Relaxed structures: Ag2CdGeSe4

Films of Ag2CdGeSe4 with (100) faces were cut to different thicknesses. Each has the bulk's composition, and bare surfaces. Indices refer to the conventional cell of the ordered crystal (I-42m). The in-plane lattice was held at the bulk's, and all atoms relaxed.

Ag2CdGeSe4 (I-42m), relaxed in HSE06:
{"group": "I-42m", "cell": {"a": 5.901, "c": 12.259}, "sites": [["Ag", "4d", 0, 0.5, 0.25], ["Cd", "2a", 0, 0, 0], ["Ge", "2b", 0, 0, 0.5], ["Se", "8i", 0.2275, 0.2275, 0.6172]]}

Ag2CdGeSe4 (I-42m), relaxed in PBEsol:
{"group": "I-42m", "cell": {"a": 5.869, "c": 11.936}, "sites": [["Ag", "4d", 0, 0.5, 0.25], ["Cd", "2a", 0, 0, 0], ["Ge", "2b", 0, 0, 0.5], ["Se", "8i", 0.2304, 0.2304, 0.6213]]}

The (100) surface of Ag2CdGeSe4 (I-42m), 5.9 Å film, relaxed in HSE06:
16
Lattice="5.9018 0 0 0 12.2588 0 0 0 18.6394" pbc="T T F"
Se 1.689 1.38 6.399
Se 4.213 10.878 6.399
Ge 2.951 0 7.711
Ag 0.026 2.306 8.005
Ag 5.875 9.953 8.005
Cd 2.951 6.129 8.784
Se 1.002 4.636 9.192
Se 4.9 7.623 9.192
Se 3.953 1.494 9.448
Se 1.949 10.765 9.448
Cd 0 0 9.855
Ag 2.977 3.824 10.634
Ag 2.925 8.435 10.634
Ge 0 6.129 10.929
Se 4.64 4.749 12.24
Se 1.262 7.51 12.24

The (100) surface of Ag2CdGeSe4 (I-42m), 5.9 Å film, relaxed in PBEsol:
16
Lattice="5.8691 0 0 0 11.9361 0 0 0 18.6394" pbc="T T F"
Se 1.653 1.365 6.437
Se 4.217 10.572 6.437
Ge 2.935 0 7.767
Ag 0.023 2.185 8.082
Ag 5.847 9.751 8.082
Cd 2.935 5.968 8.739
Se 0.981 4.46 9.129
Se 4.888 7.476 9.129
Se 3.916 1.508 9.511
Se 1.953 10.428 9.511
Cd 0 0 9.9
Ag 2.957 3.783 10.557
Ag 2.912 8.153 10.557
Ge 0 5.968 10.873
Se 4.587 4.603 12.203
Se 1.282 7.333 12.203

The (100) surface of Ag2CdGeSe4 (I-42m), 5.9 Å film, relaxed in r2SCAN:
16
Lattice="5.8918 0 0 0 12.1902 0 0 0 18.6394" pbc="T T F"
Se 1.671 1.364 6.446
Se 4.221 10.827 6.446
Ge 2.946 0 7.766
Ag 0.02 2.239 8.079
Ag 5.872 9.951 8.079
Cd 2.946 6.095 8.752
Se 0.979 4.592 9.118
Se 4.912 7.599 9.118
Se 3.925 1.503 9.521
Se 1.967 10.687 9.521
Cd 0 0 9.888
Ag 2.965 3.856 10.561
Ag 2.926 8.334 10.561
Ge 0 6.095 10.874
Se 4.617 4.732 12.194
Se 1.275 7.459 12.194

The (100) surface of Ag2CdGeSe4 (I-42m), 8.8 Å film, relaxed in HSE06:
24
Lattice="5.9018 0 0 0 12.2588 0 0 0 21.574" pbc="T T F"
Se 2.101 1.664 6.224
Se 3.8 10.595 6.224
Ge 2.951 0 7.592
Ag 0.122 1.908 7.605
Ag 5.779 10.351 7.605
Cd 2.951 6.129 8.822
Se 4.24 1.364 9.213
Se 1.662 10.894 9.213
Se 1.112 4.556 9.339
Se 4.79 7.703 9.339
Cd 0 0 10.787
Ag 2.951 3.086 10.787
Ge 0 6.129 10.787
Ag 2.951 9.173 10.787
Se 4.79 4.556 12.235
Se 1.112 7.703 12.235
Se 1.662 1.364 12.361
Se 4.24 10.894 12.361
Cd 2.951 6.129 12.752
Ge 2.951 0 13.982
Ag 5.779 1.908 13.969
Ag 0.122 10.351 13.969
Se 3.8 1.664 15.35
Se 2.101 10.595 15.35

The (100) surface of Ag2CdGeSe4 (I-42m), 8.8 Å film, relaxed in PBEsol:
24
Lattice="5.8691 0 0 0 11.9361 0 0 0 21.574" pbc="T T F"
Se 2.007 1.621 6.347
Se 3.862 10.315 6.347
Ge 2.935 0 7.726
Ag 0.202 1.942 7.901
Ag 5.667 9.994 7.901
Cd 2.935 5.968 8.975
Se 4.173 1.426 9.344
Se 1.082 4.329 9.254
Se 4.787 7.608 9.254
Se 1.696 10.51 9.344
Cd 0 0 10.787
Ag 2.935 3.317 10.787
Ge 0 5.968 10.787
Ag 2.935 8.619 10.787
Se 1.696 1.426 12.23
Se 4.173 10.51 12.23
Se 4.787 4.329 12.32
Se 1.082 7.608 12.32
Cd 2.935 5.968 12.599
Ag 5.667 1.942 13.673
Ag 0.202 9.994 13.673
Ge 2.935 0 13.848
Se 3.862 1.621 15.227
Se 2.007 10.315 15.227

The (100) surface of Ag2CdGeSe4 (I-42m), 8.8 Å film, relaxed in r2SCAN:
24
Lattice="5.8918 0 0 0 12.1902 0 0 0 21.574" pbc="T T F"
Se 2.052 1.638 6.265
Se 3.84 10.552 6.265
Ge 2.946 0 7.636
Ag 0.176 1.93 7.768
Ag 5.716 10.26 7.768
Cd 2.946 6.095 8.862
Se 4.202 1.398 9.274
Se 1.095 4.491 9.291
Se 4.797 7.699 9.291
Se 1.69 10.792 9.274
Cd 0 0 10.787
Ag 2.946 3.227 10.787
Ge 0 6.095 10.787
Ag 2.946 8.963 10.787
Se 1.69 1.398 12.3
Se 4.797 4.491 12.283
Se 1.095 7.699 12.283
Se 4.202 10.792 12.3
Cd 2.946 6.095 12.712
Ag 5.716 1.93 13.806
Ag 0.176 10.26 13.806
Ge 2.946 0 13.938
Se 3.84 1.638 15.309
Se 2.052 10.552 15.309

The (100) surface of Ag2CdGeSe4 (I-42m), 11.7 Å film, relaxed in HSE06:
32
Lattice="5.9018 0 0 0 12.2588 0 0 0 24.5085" pbc="T T F"
Se 2.074 1.663 6.214
Se 3.827 10.596 6.214
Ge 2.951 0 7.544
Ag 0.119 1.958 7.63
Ag 5.783 10.3 7.63
Se 4.212 1.354 9.207
Cd 2.951 6.129 9.162
Se 1.689 10.905 9.207
Se 1.013 4.589 9.336
Se 4.889 7.669 9.336
Ag 2.792 3.056 10.628
Ag 3.11 9.203 10.628
Cd 0 0 10.685
Ge 0 6.129 10.887
Se 4.45 4.682 12.085
Se 1.452 7.577 12.085
Se 1.499 1.447 12.424
Se 4.403 10.811 12.424
Ge 2.951 0 13.622
Cd 2.951 6.129 13.823
Ag 5.743 3.073 13.881
Ag 0.159 9.185 13.881
Se 3.964 1.54 15.172
Se 1.938 10.719 15.172
Cd 0 0 15.346
Se 1.262 4.775 15.302
Se 4.64 7.483 15.302
Ag 3.07 4.171 16.879
Ag 2.832 8.088 16.879
Ge 0 6.129 16.964
Se 5.025 4.466 18.294
Se 0.876 7.793 18.294

The (100) surface of Ag2CdGeSe4 (I-42m), 11.7 Å film, relaxed in PBEsol:
32
Lattice="5.8691 0 0 0 11.9361 0 0 0 24.5085" pbc="T T F"
Se 1.999 1.645 6.332
Se 3.87 10.291 6.332
Ge 2.935 0 7.655
Ag 0.208 1.968 7.912
Ag 5.661 9.968 7.912
Se 4.164 1.382 9.323
Se 0.987 4.394 9.287
Cd 2.935 5.968 9.277
Se 4.882 7.542 9.287
Se 1.705 10.555 9.323
Cd 0 0 10.735
Ag 2.823 3.178 10.653
Ag 3.046 8.758 10.653
Ge 0 5.968 10.876
Se 4.473 4.483 12.166
Se 1.397 7.453 12.166
Se 1.538 1.485 12.343
Se 4.331 10.451 12.343
Ge 2.935 0 13.633
Cd 2.935 5.968 13.773
Ag 5.758 2.79 13.855
Ag 0.111 9.146 13.855
Cd 0 0 15.231
Se 3.922 1.574 15.221
Se 1.229 4.587 15.185
Se 4.64 7.35 15.185
Se 1.947 10.362 15.221
Ag 3.142 4 16.596
Ag 2.727 7.936 16.596
Ge 0 5.968 16.854
Se 4.933 4.323 18.177
Se 0.936 7.613 18.177

The (100) surface of Ag2CdGeSe4 (I-42m), 11.7 Å film, relaxed in r2SCAN:
32
Lattice="5.8918 0 0 0 12.1902 0 0 0 24.5085" pbc="T T F"
Se 2.031 1.646 6.258
Se 3.861 10.544 6.258
Ge 2.946 0 7.579
Ag 0.175 1.97 7.792
Ag 5.717 10.22 7.792
Cd 2.946 6.095 9.19
Se 4.183 1.364 9.267
Se 0.998 4.538 9.295
Se 4.894 7.653 9.295
Se 1.708 10.826 9.267
Ag 2.747 3.076 10.645
Ag 3.144 9.114 10.645
Cd 0 0 10.712
Ge 0 6.095 10.861
Se 4.437 4.636 12.071
Se 1.455 7.554 12.071
Se 1.491 1.459 12.438
Se 4.401 10.731 12.438
Ge 2.946 0 13.647
Cd 2.946 6.095 13.797
Ag 5.693 3.019 13.863
Ag 0.199 9.171 13.863
Se 3.944 1.558 15.213
Se 1.238 4.731 15.241
Se 4.654 7.459 15.241
Se 1.948 10.633 15.213
Cd 0 0 15.318
Ag 3.121 4.125 16.717
Ag 2.771 8.065 16.717
Ge 0 6.095 16.929
Se 4.977 4.449 18.251
Se 0.915 7.741 18.251

The (100) surface of Ag2CdGeSe4 (I-42m), 14.7 Å film, relaxed in HSE06:
40
Lattice="5.9018 0 0 0 12.2588 0 0 0 27.4431" pbc="T T F"
Se 2.137 1.698 6.224
Se 3.765 10.561 6.224
Ge 2.951 0 7.56
Ag 0.141 1.924 7.593
Ag 5.761 10.335 7.593
Cd 2.951 6.129 9.088
Se 4.267 1.324 9.201
Se 1.634 10.935 9.201
Se 1.025 4.581 9.321
Se 4.877 7.677 9.321
Ag 2.852 3.055 10.568
Ag 3.049 9.204 10.568
Cd 0 0 10.807
Ge 0 6.129 10.854
Se 4.48 4.679 12.087
Se 1.422 7.579 12.087
Se 1.631 1.465 12.38
Se 4.271 10.794 12.38
Ge 2.951 0 13.722
Ag 0 3.056 13.722
Cd 2.951 6.129 13.722
Ag 0 9.202 13.722
Se 4.271 1.465 15.063
Se 1.631 10.794 15.063
Se 1.422 4.679 15.356
Se 4.48 7.579 15.356
Cd 0 0 16.637
Ge 0 6.129 16.589
Ag 3.049 3.055 16.875
Ag 2.852 9.204 16.875
Se 4.877 4.581 18.122
Se 1.025 7.677 18.122
Se 1.634 1.324 18.242
Se 4.267 10.935 18.242
Cd 2.951 6.129 18.355
Ag 5.761 1.924 19.85
Ag 0.141 10.335 19.85
Ge 2.951 0 19.883
Se 3.765 1.698 21.219
Se 2.137 10.561 21.219

The (100) surface of Ag2CdGeSe4 (I-42m), 14.7 Å film, relaxed in PBEsol:
40
Lattice="5.8691 0 0 0 11.9361 0 0 0 27.4431" pbc="T T F"
Se 2.071 1.681 6.366
Se 3.798 10.255 6.366
Ge 2.935 0 7.702
Ag 0.23 1.936 7.896
Ag 5.639 10.001 7.896
Cd 2.935 5.968 9.23
Se 4.224 1.351 9.349
Se 0.999 4.373 9.265
Se 4.87 7.563 9.265
Se 1.645 10.586 9.349
Ag 2.857 3.163 10.611
Ag 3.013 8.773 10.611
Ge 0 5.968 10.826
Cd 0 0 10.897
Se 4.475 4.51 12.147
Se 1.394 7.426 12.147
Se 1.649 1.499 12.352
Se 4.22 10.437 12.352
Ge 2.935 0 13.722
Ag 0 2.921 13.722
Cd 2.935 5.968 13.722
Ag 0 9.015 13.722
Se 4.22 1.499 15.091
Se 1.649 10.437 15.091
Se 1.394 4.51 15.296
Se 4.475 7.426 15.296
Cd 0 0 16.546
Ge 0 5.968 16.618
Ag 3.013 3.163 16.832
Ag 2.857 8.773 16.832
Se 1.645 1.351 18.094
Se 4.224 10.586 18.094
Se 4.87 4.373 18.178
Cd 2.935 5.968 18.213
Se 0.999 7.563 18.178
Ag 5.639 1.936 19.547
Ag 0.23 10.001 19.547
Ge 2.935 0 19.741
Se 3.798 1.681 21.077
Se 2.071 10.255 21.077

The (100) surface of Ag2CdGeSe4 (I-42m), 14.7 Å film, relaxed in r2SCAN:
40
Lattice="5.8918 0 0 0 12.1902 0 0 0 27.4431" pbc="T T F"
Se 2.105 1.687 6.275
Se 3.787 10.503 6.275
Ge 2.946 0 7.606
Ag 0.198 1.933 7.758
Ag 5.693 10.257 7.758
Cd 2.946 6.095 9.111
Se 4.244 1.333 9.271
Se 1.009 4.527 9.277
Se 4.883 7.663 9.277
Se 1.648 10.857 9.271
Ag 2.832 3.107 10.573
Ag 3.06 9.084 10.573
Ge 0 6.095 10.828
Cd 0 0 10.857
Se 4.473 4.643 12.089
Se 1.419 7.547 12.089
Se 1.635 1.487 12.384
Se 4.256 10.704 12.384
Ge 2.946 0 13.722
Ag 0 3.054 13.722
Cd 2.946 6.095 13.722
Ag 0 9.136 13.722
Se 4.256 1.487 15.059
Se 1.635 10.704 15.059
Se 1.419 4.643 15.354
Se 4.473 7.547 15.354
Cd 0 0 16.586
Ge 0 6.095 16.615
Ag 3.06 3.107 16.87
Ag 2.832 9.084 16.87
Se 1.648 1.333 18.172
Se 4.883 4.527 18.166
Se 1.009 7.663 18.166
Se 4.244 10.857 18.172
Cd 2.946 6.095 18.332
Ag 5.693 1.933 19.685
Ag 0.198 10.257 19.685
Ge 2.946 0 19.837
Se 3.787 1.687 21.168
Se 2.105 10.503 21.168
